Relaxed crystal structures

VMo2O6 (P42/mnm), relaxed in r2SCAN:
{"group": "P4_2/mnm", "cell": {"a": 4.738, "c": 8.512}, "sites": [["V", "2a", 0, 0, 0], ["Mo", "4e", 0, 0, 0.3487], ["O", "4f", 0.278, 0.278, 0], ["O", "8j", 0.2943, 0.2943, 0.3306]]}

V3MoO6 (R3), relaxed in r2SCAN+U+rVV10:
{"group": "R3", "cell": {"a": 5.085, "c": 14.09}, "sites": [["V", "3a", 0, 0, 0], ["V", "3a", 0, 0, 0.1992], ["V", "3a", 0, 0, 0.5006], ["Mo", "3a", 0, 0, 0.6973], ["O", "9b", 0.0049, 0.6867, 0.5973], ["O", "9b", 0.0144, 0.3068, 0.101]]}

Gd2MoO6 (C2/c), relaxed in r2SCAN+U+rVV10:
{"group": "C2/c", "cell": {"a": 16.441, "b": 11.124, "c": 5.399, "beta": 108.04}, "sites": [["Gd", "4e", 0, 0.1096, 0.25], ["Gd", "4e", 0, 0.6341, 0.25], ["Gd", "8f", 0.1699, 0.1164, 0.8823], ["Mo", "8f", 0.1542, 0.3576, 0.4377], ["O", "8f", 0.0743, 0.2374, 0.5842], ["O", "8f", 0.0807, 0.4669, 0.4848], ["O", "8f", 0.092, 0.017, 0.0794], ["O", "8f", 0.1055, 0.2794, 0.1335], ["O", "8f", 0.2293, 0.296, 0.7335], ["O", "8f", 0.2335, 0.4483, 0.3602]]}

YScO3 (Pnma), relaxed in r2SCAN+U+rVV10:
{"group": "Pnma", "cell": {"a": 5.705, "b": 7.878, "c": 5.408}, "sites": [["Y", "4c", 0.0637, 0.25, 0.4808], ["Sc", "4a", 0, 0, 0], ["O", "4c", 0.4436, 0.25, 0.629], ["O", "8d", 0.1931, 0.5671, 0.6899]]}
